Relaxed structures: Fd-3m SrPd2(100) on P-42m AgIn5Se8(001)

2 cells of SrPd2(100) on 2 of AgIn5Se8(001), with [011] along [010]; the film is strained by +4.9% and +4.9% in the plane and −5.8% along its normal. The learned potential PET-MAD placed the film on the substrate, for up to three pairs of terminations. DFT then relaxed up to 6 Å on each side of the interface, with the rest of the substrate held and the rest of the film rigid, and the same atoms of each slab alone.

The interface (4 Ag, 20 In, 24 Pd, 32 Se and 12 Sr atoms), relaxed in r2SCAN+rVV10:
92
Lattice="0 5.8092 0 -11.6184 0 0 0 0 46.08" pbc="T T F"
Ag -0.003 0.003 6.741
Se -7.252 1.457 6.879
Se -1.731 1.735 6.938
Se -9.887 4.085 6.937
Se -4.375 4.37 6.874
In -8.605 0.021 8.436
In -5.807 2.91 8.38
In -3.013 5.795 8.433
In -11.617 2.909 8.483
Se -10.284 1.287 10.112
Se -4.516 1.35 10.133
Se -7.105 4.465 10.135
Se -1.339 4.527 10.111
In -8.714 2.905 11.445
In -2.905 2.905 11.445
Se -7.115 1.306 12.752
Se -1.306 1.306 12.752
Se -10.313 4.504 12.752
Se -4.504 4.504 12.752
In -8.714 0 14.433
In -2.905 0 14.433
In -5.809 2.905 14.433
In 0 2.905 14.433
Se -10.017 1.601 15.948
Se -4.208 1.601 15.948
Se -7.41 4.208 15.948
Se -1.601 4.208 15.948
Ag -5.809 0 17.311
Ag 0 0 17.311
Se -7.41 1.601 18.675
Se -1.601 1.601 18.675
Se -10.017 4.208 18.675
Se -4.208 4.208 18.675
In -8.714 0 20.19
In -2.905 0 20.19
In -5.809 2.905 20.19
In 0 2.905 20.19
Se -10.313 1.306 21.871
Se -4.504 1.306 21.871
Se -7.115 4.504 21.871
Se -1.306 4.504 21.871
In -8.714 2.905 23.178
In -2.905 2.905 23.178
Se -10.405 4.549 24.364
Se -7.364 1.307 24.618
Se -1.366 1.326 24.603
Se -4.521 4.249 24.664
In -0.064 3.078 26.069
In -9.032 0.042 26.17
In -3.138 0.029 26.323
In -5.497 2.408 26.45
Se -10.405 1.606 27.802
Se -1.198 4.486 27.885
Se -7.587 4.837 28.002
Ag -4.898 0.235 28.416
Sr -1.893 1.681 29.101
Se -4.608 3.285 29.088
Sr -7.601 2.002 29.172
Pd -9.055 4.752 30.337
Pd -0.455 4.689 30.364
Pd -6.186 4.737 30.544
Pd -3.279 4.798 30.543
Sr -10.559 1.802 31.184
Sr -4.756 1.641 31.518
Pd -7.713 0.402 32.226
Pd -1.753 0.429 32.213
Pd -7.746 3.24 32.237
Pd -1.787 3.252 32.244
Sr -10.561 4.714 33.17
Sr -4.744 4.618 33.257
Pd -9.161 1.805 34.067
Pd -6.247 1.802 34.102
Pd -3.268 1.799 34.096
Pd -0.352 1.818 34.072
Sr -7.659 4.711 35.033
Sr -1.849 4.711 35.033
Pd -10.561 0.397 35.966
Pd -4.752 0.397 35.966
Pd -10.562 3.218 35.966
Pd -4.753 3.218 35.966
Sr -7.659 1.806 36.843
Sr -1.85 1.806 36.843
Pd -9.137 4.715 37.713
Pd -6.174 4.714 37.713
Pd -3.328 4.715 37.713
Pd -0.365 4.714 37.713
Sr -10.565 1.818 39.027
Sr -4.755 1.818 39.027
Pd -7.656 0.392 39.421
Pd -1.847 0.392 39.421
Pd -7.656 3.224 39.414
Pd -1.847 3.224 39.414

The strained slab of Fd-3m SrPd2(100) alone (24 Pd and 12 Sr atoms), relaxed in r2SCAN+rVV10:
36
Lattice="0 5.8092 0 -11.6184 0 0 0 0 23.04" pbc="T T F"
Sr -1.879 1.711 6.544
Sr -7.687 2.091 6.525
Pd -9.209 4.712 7.566
Pd -6.166 4.713 7.566
Pd -3.381 4.68 7.564
Pd -0.376 4.681 7.565
Sr -10.587 1.78 8.533
Sr -4.79 1.78 8.534
Pd -1.879 0.345 9.309
Pd -7.688 0.416 9.257
Pd -1.879 3.188 9.287
Pd -7.688 3.263 9.327
Sr -10.594 4.689 10.33
Sr -4.782 4.688 10.329
Pd -9.14 1.791 11.183
Pd -6.237 1.791 11.183
Pd -3.333 1.787 11.182
Pd -0.425 1.787 11.183
Sr -7.689 4.695 12.136
Sr -1.88 4.695 12.136
Pd -10.592 0.381 13.069
Pd -4.783 0.381 13.069
Pd -10.593 3.202 13.069
Pd -4.783 3.202 13.069
Sr -7.69 1.79 13.945
Sr -1.881 1.79 13.945
Pd -9.168 4.698 14.816
Pd -6.205 4.698 14.816
Pd -3.358 4.698 14.816
Pd -0.396 4.698 14.816
Sr -10.596 1.802 16.13
Sr -4.786 1.802 16.13
Pd -7.687 0.376 16.524
Pd -1.877 0.376 16.524
Pd -7.687 3.208 16.517
Pd -1.878 3.208 16.517

The interface (4 Ag, 20 In, 24 Pd, 32 Se and 12 Sr atoms), relaxed in r2SCAN+rVV10:
92
Lattice="0 5.8092 0 -11.6184 0 0 0 0 46.08" pbc="T T F"
Ag -0.003 0.003 6.552
Se -7.252 1.457 6.689
Se -1.731 1.735 6.749
Se -9.887 4.085 6.748
Se -4.375 4.37 6.684
In -8.605 0.021 8.247
In -5.807 2.91 8.191
In -3.013 5.795 8.244
In -11.617 2.909 8.293
Se -10.284 1.287 9.922
Se -4.516 1.35 9.944
Se -7.105 4.465 9.946
Se -1.339 4.527 9.922
In -8.714 2.905 11.255
In -2.905 2.905 11.255
Se -7.115 1.306 12.562
Se -1.306 1.306 12.562
Se -10.313 4.504 12.562
Se -4.504 4.504 12.562
In -8.714 0 14.244
In -2.905 0 14.244
In -5.809 2.905 14.244
In 0 2.905 14.244
Se -10.017 1.601 15.759
Se -4.208 1.601 15.759
Se -7.41 4.208 15.759
Se -1.601 4.208 15.759
Ag -5.809 0 17.122
Ag 0 0 17.122
Se -7.41 1.601 18.485
Se -1.601 1.601 18.485
Se -10.017 4.208 18.485
Se -4.208 4.208 18.485
In -8.714 0 20
In -2.905 0 20
In -5.809 2.905 20
In 0 2.905 20
Se -10.313 1.306 21.682
Se -4.504 1.306 21.682
Se -7.115 4.504 21.682
Se -1.306 4.504 21.682
In -8.714 2.905 22.989
In -2.905 2.905 22.989
Se -7.064 1.311 24.256
Se -1.269 1.359 24.327
Se -10.312 4.512 24.297
Se -4.326 4.535 24.461
In -5.735 2.902 25.919
In -8.646 0.021 25.966
In -11.613 2.954 25.977
In -2.631 0.025 26.231
Se -7.626 3.88 27.4
Se -10.282 1.373 27.582
Se -4.493 1.378 27.654
Se -1.362 4.123 27.847
Ag -7.167 5.735 29.049
Pd -8.738 2.247 29.403
Pd -2.904 2.232 29.401
Pd -0.107 2.234 29.519
Pd -5.875 2.312 29.541
Sr -10.562 5.091 29.888
Sr -4.052 5.081 29.97
Pd -7.382 3.79 31.225
Pd -1.538 0.779 31.326
Pd -1.541 3.663 31.319
Pd -7.368 0.933 31.463
Sr -10.208 2.223 32.136
Sr -4.431 2.207 32.147
Pd -3.018 5.138 33.086
Pd -0.042 5.142 33.077
Pd -8.836 5.162 33.078
Pd -5.847 5.156 33.06
Sr -1.515 2.257 34.007
Sr -7.328 2.333 34.051
Pd -10.244 0.808 34.951
Pd -4.435 0.808 34.951
Pd -10.243 3.719 34.952
Pd -4.434 3.719 34.952
Sr -7.342 5.172 35.832
Sr -1.533 5.172 35.832
Pd -8.815 2.262 36.832
Pd -5.862 2.264 36.829
Pd -3.005 2.262 36.832
Pd -0.053 2.264 36.829
Sr -10.25 5.163 37.625
Sr -4.441 5.163 37.625
Pd -7.335 0.753 38.585
Pd -1.526 0.753 38.585
Pd -7.336 3.779 38.583
Pd -1.527 3.779 38.583
Sr -10.241 2.259 39.586
Sr -4.432 2.259 39.586

The strained slab of Fd-3m SrPd2(100) alone (24 Pd and 12 Sr atoms), relaxed in r2SCAN+rVV10:
36
Lattice="0 5.8092 0 -11.6184 0 0 0 0 23.04" pbc="T T F"
Pd -8.812 2.27 6.54
Pd -5.857 2.271 6.54
Pd -3.003 2.27 6.54
Pd -0.047 2.271 6.54
Sr -10.24 5.176 6.897
Sr -4.431 5.176 6.897
Pd -7.333 0.771 8.226
Pd -1.524 0.771 8.226
Pd -7.334 3.771 8.225
Pd -1.524 3.771 8.225
Sr -10.239 2.272 9.091
Sr -4.429 2.272 9.091
Pd -8.836 5.175 9.993
Pd -5.831 5.175 9.994
Pd -3.027 5.175 9.993
Pd -0.022 5.175 9.994
Sr -7.334 2.273 10.891
Sr -1.525 2.273 10.891
Pd -10.238 0.815 11.864
Pd -4.429 0.815 11.864
Pd -10.238 3.726 11.865
Pd -4.428 3.726 11.865
Sr -7.336 5.179 12.745
Sr -1.527 5.179 12.745
Pd -8.809 2.269 13.745
Pd -5.856 2.271 13.742
Pd -3 2.269 13.745
Pd -0.047 2.271 13.742
Sr -10.244 5.171 14.538
Sr -4.435 5.171 14.538
Pd -7.329 0.76 15.498
Pd -1.52 0.76 15.498
Pd -7.33 3.786 15.496
Pd -1.521 3.786 15.496
Sr -10.235 2.266 16.499
Sr -4.426 2.266 16.499

The interface (4 Ag, 20 In, 24 Pd, 32 Se and 12 Sr atoms), relaxed in r2SCAN+rVV10:
92
Lattice="0 5.8092 0 -11.6184 0 0 0 0 46.08" pbc="T T F"
Ag -0.003 0.003 6.511
Se -7.252 1.457 6.649
Se -4.375 4.37 6.644
Se -1.731 1.735 6.708
Se -9.887 4.085 6.707
In -8.605 0.021 8.206
In -5.807 2.91 8.15
In -3.013 5.795 8.203
In -11.617 2.909 8.253
Se -10.284 1.287 9.882
Se -4.516 1.35 9.903
Se -7.105 4.465 9.905
Se -1.339 4.527 9.882
In -8.714 2.905 11.215
In -2.905 2.905 11.215
Se -7.115 1.306 12.522
Se -1.306 1.306 12.522
Se -10.313 4.504 12.522
Se -4.504 4.504 12.522
In -8.714 0 14.203
In -2.905 0 14.203
In -5.809 2.905 14.203
In 0 2.905 14.203
Se -10.017 1.601 15.718
Se -4.208 1.601 15.718
Se -7.41 4.208 15.718
Se -1.601 4.208 15.718
Ag -5.809 0 17.082
Ag 0 0 17.082
Se -7.41 1.601 18.445
Se -1.601 1.601 18.445
Se -10.017 4.208 18.445
Se -4.208 4.208 18.445
In -8.714 0 19.96
In -2.905 0 19.96
In -5.809 2.905 19.96
In 0 2.905 19.96
Se -10.313 1.306 21.641
Se -4.504 1.306 21.641
Se -7.115 4.504 21.641
Se -1.306 4.504 21.641
In -8.714 2.905 22.948
In -2.905 2.905 22.948
Se -7.171 1.186 24.192
Se -1.328 1.28 24.25
Se -10.384 4.348 24.328
Se -4.407 4.42 24.451
In -5.829 2.666 25.842
In -9.196 0.437 25.909
In -2.678 5.732 26.009
In -11.271 2.492 26.061
Se -7.549 4.224 27.035
Se -4.319 1.331 27.503
Se -1.269 4.677 27.96
Pd -0.539 2.391 28.55
Ag -6.552 0.076 28.791
Se -9.9 1.049 28.755
Pd -6.697 2.894 28.99
Sr -3.855 3.881 29.34
Sr -9.585 3.962 29.393
Pd -8.165 1.292 30.67
Pd -2.283 1.45 30.733
Pd -5.294 1.39 30.814
Pd -11.151 1.357 30.853
Sr -0.929 4.339 31.462
Sr -6.695 4.299 31.641
Pd -9.601 2.848 32.524
Pd -3.767 2.894 32.49
Pd -9.611 5.681 32.536
Pd -3.761 5.728 32.504
Sr -6.71 1.362 33.489
Sr -0.938 1.379 33.511
Pd -11.06 4.282 34.374
Pd -8.156 4.282 34.374
Pd -5.251 4.282 34.374
Pd -2.347 4.282 34.374
Sr -9.612 1.474 35.306
Sr -3.803 1.474 35.306
Pd -6.702 2.827 36.208
Pd -0.893 2.827 36.208
Pd -6.7 5.666 36.248
Pd -0.891 5.666 36.248
Sr -9.606 4.436 37.125
Sr -3.797 4.436 37.125
Pd -11.06 1.324 37.982
Pd -8.154 1.323 37.979
Pd -5.25 1.324 37.982
Pd -2.345 1.323 37.979
Sr -6.702 4.024 39.178
Sr -0.893 4.024 39.178
Pd -9.603 2.877 39.568
Pd -3.794 2.877 39.568

The strained slab of Fd-3m SrPd2(100) alone (24 Pd and 12 Sr atoms), relaxed in r2SCAN+rVV10:
36
Lattice="0 5.8092 0 -11.6184 0 0 0 0 24" pbc="T T F"
Pd -6.678 2.722 6.754
Pd -0.867 2.721 6.755
Sr -9.582 3.911 7.189
Sr -3.772 3.901 7.186
Pd -11.03 1.2 8.38
Pd -8.134 1.201 8.379
Pd -5.222 1.201 8.38
Pd -2.325 1.2 8.379
Sr -6.675 4.255 9.238
Sr -0.869 4.255 9.239
Pd -9.582 2.713 10.136
Pd -3.772 2.713 10.136
Pd -9.582 5.541 10.128
Pd -3.773 5.541 10.128
Sr -6.68 1.286 11.078
Sr -0.87 1.286 11.078
Pd -11.034 4.146 12.002
Pd -8.129 4.146 12.002
Pd -5.225 4.146 12.002
Pd -2.32 4.146 12.002
Sr -9.585 1.338 12.934
Sr -3.776 1.338 12.934
Pd -6.676 2.691 13.835
Pd -0.867 2.691 13.835
Pd -6.674 5.53 13.875
Pd -0.865 5.53 13.875
Sr -9.579 4.3 14.752
Sr -3.77 4.3 14.752
Pd -11.033 1.188 15.61
Pd -8.128 1.187 15.606
Pd -5.224 1.188 15.61
Pd -2.319 1.187 15.606
Sr -6.675 3.888 16.806
Sr -0.866 3.888 16.806
Pd -9.576 2.741 17.196
Pd -3.767 2.741 17.196
